Relaxed crystal structures

Ag4(SO4)Te (P213), relaxed in HSE06:
{"group": "P2_13", "cell": {"a": 8.88}, "sites": [["Ag", "4a", -0.0097, -0.0097, -0.0097], ["Ag", "12b", 0.0198, 0.1104, 0.291], ["Te", "4a", 0.664, 0.664, 0.664], ["S", "4a", 0.3703, 0.3703, 0.3703], ["O", "4a", 0.2754, 0.2754, 0.2754], ["O", "12b", 0.0334, 0.5298, 0.7767]]}

Li4TeO5 (P-1), relaxed in HSE06:
{"group": "P-1", "cell": {"a": 5.186, "b": 7.725, "c": 5.105, "alpha": 102.3, "beta": 101.89, "gamma": 107.3}, "sites": [["Te", "2i", 0.2092, 0.2108, 0.1092], ["Li", "2i", 0.8014, 0.3191, 0.4216], ["Li", "2i", 0.3816, 0.3952, 0.7055], ["Li", "2i", 0.6091, 0.1153, 0.7699], ["Li", "1c", 0, 0.5, 0], ["Li", "1b", 0, 0, 0.5], ["O", "2i", 0.5556, 0.3284, 0.051], ["O", "2i", 0.1803, 0.4259, 0.3365], ["O", "2i", 0.389, 0.1526, 0.4227], ["O", "2i", 0.0099, 0.2493, 0.784], ["O", "2i", 0.8355, 0.0446, 0.1322]]}

Ba2ZnO2Te (P4/mmm), relaxed in HSE06:
{"group": "P4/mmm", "cell": {"a": 4.209, "c": 7.492}, "sites": [["Ba", "2g", 0, 0, 0.2345], ["Zn", "1c", 0.5, 0.5, 0], ["O", "2f", 0, 0.5, 0], ["Te", "1d", 0.5, 0.5, 0.5]]}

Rb4(SO4)Te (Pmc21), relaxed in HSE06:
{"group": "Pmc2_1", "cell": {"a": 5.907, "b": 10.691, "c": 8.304}, "sites": [["S", "2a", 0, 0.1595, 0.233], ["Rb", "2a", 0, 0.1603, 0.6803], ["Rb", "2a", 0, 0.4506, 1.0058], ["Rb", "2b", 0.5, 0.3225, 0.3262], ["Rb", "2b", 0.5, 0.0618, -0.0065], ["Te", "2b", 0.5, 0.3469, 0.753], ["O", "2a", 0, 0.1608, 0.0556], ["O", "2a", 0, 0.2894, 0.2959], ["O", "4c", 0.2049, 0.0937, 0.2916]]}

K4(SO4)Te (Pmc21), relaxed in HSE06:
{"group": "Pmc2_1", "cell": {"a": 5.672, "b": 10.179, "c": 8.081}, "sites": [["S", "2a", 0, 0.1611, 0.231], ["K", "2a", 0, 0.1614, 0.7064], ["K", "2a", 0, 0.4575, 0.01], ["K", "2b", 0.5, 0.3203, 0.3328], ["K", "2b", 0.5, 0.0585, 0.9966], ["Te", "2b", 0.5, 0.348, 0.7531], ["O", "2a", 0, 0.1627, 0.0488], ["O", "2a", 0, 0.2974, 0.2955], ["O", "4c", 0.2135, 0.0917, 0.2903]]}

Cs4(SO4)Te (Pmc21), relaxed in HSE06:
{"group": "Pmc2_1", "cell": {"a": 6.131, "b": 11.238, "c": 8.887}, "sites": [["S", "2a", 0, 0.1562, 0.235], ["Cs", "2a", 0, 0.1597, 0.6551], ["Cs", "2a", 0, 0.4389, 0.0038], ["Cs", "2b", 0.5, 0.3238, 0.3314], ["Cs", "2b", 0.5, 0.0686, 0.9887], ["Te", "2b", 0.5, 0.3477, 0.7483], ["O", "2a", 0, 0.1587, 0.069], ["O", "2a", 0, 0.2796, 0.2948], ["O", "4c", 0.1974, 0.0934, 0.2894]]}

Cs3Ba(PO4)Te (Pmc21), relaxed in HSE06:
{"group": "Pmc2_1", "cell": {"a": 5.659, "b": 11.521, "c": 8.382}, "sites": [["P", "2a", 0, 0.1225, 0.235], ["Cs", "2a", 0, 0.1782, 0.6784], ["Cs", "2a", 0, 0.43, 0.0814], ["Cs", "2b", 0.5, 0.3113, 0.3689], ["Ba", "2b", 0.5, 0.0719, -0.0029], ["Te", "2b", 0.5, 0.3548, 0.8145], ["O", "2a", 0, 0.1392, 0.0525], ["O", "2a", 0, 0.2398, 0.3224], ["O", "4c", 0.228, 0.0539, 0.28]]}

Cs3K(SO4)Te (Pmc21), relaxed in HSE06:
{"group": "Pmc2_1", "cell": {"a": 5.893, "b": 10.69, "c": 9.168}, "sites": [["S", "2a", 0, 0.1674, 0.24], ["Cs", "2a", 0, 0.1566, 0.6349], ["Cs", "2a", 0, 0.451, -0.0079], ["K", "2b", 0.5, 0.3211, 0.3383], ["Cs", "2b", 0.5, 0.0844, 0.98], ["Te", "2b", 0.5, 0.3621, 0.7143], ["O", "2a", 0, 0.1639, 0.0789], ["O", "2a", 0, 0.2985, 0.2922], ["O", "4c", 0.206, 0.1035, 0.2952]]}

Cs3Rb(SO4)Te (Pmc21), relaxed in HSE06:
{"group": "Pmc2_1", "cell": {"a": 5.99, "b": 10.888, "c": 9.083}, "sites": [["S", "2a", 0, 0.1632, 0.238], ["Cs", "2a", 0, 0.1574, 0.6417], ["Cs", "2a", 0, 0.4481, 0.9971], ["Rb", "2b", 0.5, 0.3223, 0.3352], ["Cs", "2b", 0.5, 0.0776, 0.984], ["Te", "2b", 0.5, 0.3551, 0.7277], ["O", "2a", 0, 0.1627, 0.0754], ["O", "2a", 0, 0.2913, 0.2935], ["O", "4c", 0.2023, 0.0994, 0.2925]]}

Cs3K(SO4)Te (Pmn21), relaxed in HSE06:
{"group": "Pmn2_1", "cell": {"a": 6.059, "b": 9.118, "c": 10.665}, "sites": [["S", "2a", 0, 0.0189, 0.415], ["Te", "2a", 0, 0.5092, 0.0938], ["K", "2a", 0, 0.384, 0.4166], ["Cs", "2a", 0, 0.9167, 0.0942], ["Cs", "2a", 0, 0.7444, 0.678], ["Cs", "2a", 0, 0.2498, 0.8108], ["O", "2a", 0, 0.8577, 0.4038], ["O", "2a", 0, 0.0619, 0.5494], ["O", "4b", 0.1993, 0.0797, 0.3541]]}

Cs3K(SO4)Te (R3m), relaxed in HSE06:
{"group": "R3m", "cell": {"a": 6.13, "c": 31.376}, "sites": [["S", "3a", 0, 0, 0], ["O", "3a", 0, 0, 0.0472], ["O", "9b", 0.1308, -0.1308, -0.0162], ["K", "3a", 0, 0, 0.1332], ["Cs", "3a", 0, 0, 0.3823], ["Te", "3a", 0, 0, 0.5025], ["Cs", "3a", 0, 0, 0.6264], ["Cs", "3a", 0, 0, 0.8843]]}

Cs3K(SO4)Te (P21/m), relaxed in HSE06:
{"group": "P2_1/m", "cell": {"a": 8.725, "b": 6.092, "c": 10.768, "beta": 90.12}, "sites": [["S", "2e", 0.2302, 0.25, 0.4021], ["O", "2e", 0.0629, 0.25, 0.4184], ["O", "2e", 0.3074, 0.25, 0.5254], ["O", "4f", 0.2779, 0.052, 0.332], ["Te", "2e", 0.7684, 0.25, 0.0821], ["K", "2e", 0.1675, 0.25, 0.0909], ["Cs", "2e", 0.6675, 0.25, 0.4254], ["Cs", "2e", 1.0117, 0.25, 0.7073], ["Cs", "2e", 0.4992, 0.25, 0.8131]]}
